Relaxed structures: P-31m SrSb2O6(11-20) on P312 SrGeTeO6(11-20)

1 cell of SrSb2O6(11-20) on 1 of SrGeTeO6(11-20), with [0001] along [0001]; the film is strained by +0.9% and −4.1% in the plane and +1.8% along its normal. The learned potential PET-MAD placed the film on the substrate, for up to three pairs of terminations. DFT then relaxed up to 6 Å on each side of the interface, with the rest of the substrate held and the rest of the film rigid, and the same atoms of each slab alone.

The interface (8 Ge, 90 O, 14 Sb, 15 Sr and 8 Te atoms), relaxed in r2SCAN+rVV10:
135
Lattice="5.3973 0 0 0 8.7767 0 0 0 51.84" pbc="T T F"
O 3.788 6.067 6.581
O 3.788 2.665 6.668
O 4.374 8.753 7.421
Sr 5.305 4.234 7.644
O 1.926 0.047 7.721
Ge 3.187 1.461 7.684
Te 3.145 7.31 7.731
O 1.681 2.544 8.567
O 1.727 6.219 8.557
O 3.883 1.658 9.385
O 3.917 7.04 9.442
O 3.716 4.399 9.557
Sr 0.233 0.004 9.902
Te 2.647 2.912 10.195
Ge 2.661 5.836 10.216
O 1.507 4.414 10.692
O 1.619 7.112 11.125
O 1.593 1.637 11.19
O 3.685 2.79 11.825
O 3.696 5.949 11.801
O 3.773 0.013 12.137
Ge 2.699 1.463 12.742
Sr 0 4.388 12.742
Te 2.699 7.314 12.742
O 1.624 0.013 13.347
O 1.624 2.712 13.695
O 1.624 6.052 13.718
O 3.773 1.664 14.3
O 3.773 7.1 14.323
O 3.773 4.401 14.671
Sr 0 0 15.276
Te 2.699 2.926 15.276
Ge 2.699 5.851 15.276
O 1.624 4.401 15.881
O 1.624 7.1 16.229
O 1.624 1.664 16.251
O 3.773 6.052 16.834
O 3.773 2.712 16.856
O 3.773 0.013 17.205
Ge 2.699 1.463 17.809
Sr 0 4.388 17.809
Te 2.699 7.314 17.809
O 1.624 0.013 18.414
O 1.624 2.712 18.763
O 1.624 6.052 18.785
O 3.773 1.664 19.367
O 3.773 7.1 19.39
O 3.773 4.401 19.738
Sr 0 0 20.343
Te 2.699 2.926 20.343
Ge 2.699 5.851 20.343
O 1.624 4.401 20.948
O 1.625 1.654 21.321
O 1.621 7.095 21.294
O 3.773 2.708 21.937
O 3.773 6.047 21.899
O 3.775 0.013 22.279
Ge 2.698 1.455 22.876
Sr 0.003 4.401 22.872
Te 2.694 7.306 22.888
O 1.62 0.02 23.485
O 1.613 2.705 23.82
O 1.614 6.055 23.871
O 3.764 1.655 24.459
O 3.767 7.107 24.476
O 3.75 4.425 24.762
Te 2.698 2.959 25.384
Sr 0.02 8.719 25.418
Ge 2.693 5.875 25.455
O 1.616 4.4 26.031
O 1.61 1.703 26.407
O 1.607 7.064 26.401
O 3.808 2.804 26.997
O 3.8 5.982 26.976
O 3.831 0.02 27.356
Sr 0.054 4.461 28.027
Sb 2.734 7.264 28.004
Sb 2.739 1.491 28.067
O 1.618 0 28.686
O 1.658 2.777 29.099
O 1.645 6.037 29.119
O 3.895 1.642 29.681
O 3.886 7.17 29.655
O 3.911 4.408 30.045
Sr 0.11 0.001 30.727
Sb 2.81 2.922 30.736
Sb 2.813 5.908 30.727
O 1.719 4.413 31.43
O 1.729 1.639 31.775
O 1.728 7.178 31.781
O 3.959 2.78 32.371
O 3.962 6.045 32.365
O 3.984 0.02 32.752
Sb 2.866 1.512 33.42
Sr 0.167 4.409 33.419
Sb 2.864 7.306 33.42
O 1.745 0.021 34.087
O 1.757 2.788 34.45
O 1.756 6.032 34.452
O 3.97 1.64 35.082
O 3.974 7.176 35.08
O 3.984 4.409 35.443
Sr 0.167 0.021 36.11
Sb 2.864 2.918 36.111
Sb 2.866 5.901 36.111
O 1.745 4.41 36.778
O 1.756 1.643 37.142
O 1.757 7.176 37.141
O 3.974 2.788 37.771
O 3.97 6.028 37.773
O 3.984 0.02 38.133
Sb 2.866 1.512 38.801
Sr 0.167 4.409 38.801
Sb 2.864 7.306 38.802
O 1.745 0.021 39.469
O 1.757 2.788 39.832
O 1.756 6.032 39.833
O 3.996 1.647 40.446
O 3.999 7.168 40.444
O 4.032 4.408 40.856
Sb 2.899 2.911 41.492
Sb 2.901 5.907 41.49
Sr 0.061 0.02 41.597
O 1.793 4.409 42.175
O 1.712 1.631 42.427
O 1.715 7.19 42.423
O 3.977 2.65 43.164
O 3.977 6.167 43.163
O 3.892 0.019 43.939
Sb 2.602 1.53 44.185
Sr 0.312 4.406 44.168
Sb 2.601 7.286 44.183
O 1.471 0.019 44.757
O 1.91 2.879 45.233
O 1.909 5.935 45.23

The strained slab of P-31m SrSb2O6(11-20) alone (42 O, 14 Sb and 7 Sr atoms), relaxed in r2SCAN+rVV10:
63
Lattice="5.3973 0 0 0 8.7767 0 0 0 32" pbc="T T F"
O 3.804 2.872 6.897
O 3.806 5.945 6.899
O 4.296 0.02 7.46
Sb 3.124 1.525 7.942
Sb 3.124 7.292 7.942
Sr 0.009 4.408 7.963
O 1.825 0.02 8.098
O 1.712 2.607 8.944
O 1.711 6.21 8.944
O 3.976 1.637 9.713
O 3.975 7.182 9.714
O 3.856 4.409 9.914
Sr 0.276 0.021 10.445
Sb 2.768 2.912 10.621
Sb 2.767 5.906 10.622
O 1.609 4.408 11.2
O 1.707 1.637 11.674
O 1.705 7.18 11.675
O 3.893 2.843 12.276
O 3.891 5.975 12.277
O 3.989 0.02 12.642
Sb 2.871 1.512 13.31
Sr 0.172 4.409 13.31
Sb 2.869 7.307 13.311
O 1.751 0.021 13.977
O 1.763 2.788 14.341
O 1.761 6.032 14.342
O 3.976 1.64 14.973
O 3.98 7.176 14.971
O 3.989 4.409 15.333
Sr 0.172 0.021 16.001
Sb 2.869 2.918 16.002
Sb 2.871 5.901 16.001
O 1.751 4.41 16.668
O 1.761 1.643 17.033
O 1.763 7.176 17.031
O 3.98 2.788 17.661
O 3.976 6.028 17.663
O 3.989 0.02 18.024
Sb 2.871 1.512 18.692
Sr 0.172 4.409 18.692
Sb 2.869 7.307 18.692
O 1.751 0.021 19.359
O 1.763 2.788 19.722
O 1.761 6.032 19.724
O 4.001 1.647 20.337
O 4.005 7.168 20.334
O 4.038 4.408 20.746
Sb 2.905 2.911 21.382
Sb 2.906 5.907 21.381
Sr 0.067 0.02 21.488
O 1.799 4.409 22.066
O 1.718 1.631 22.318
O 1.721 7.19 22.313
O 3.982 2.65 23.054
O 3.982 6.167 23.054
O 3.898 0.019 23.83
Sb 2.608 1.53 24.076
Sr 0.318 4.406 24.058
Sb 2.607 7.286 24.073
O 1.476 0.02 24.647
O 1.915 2.879 25.123
O 1.914 5.936 25.12
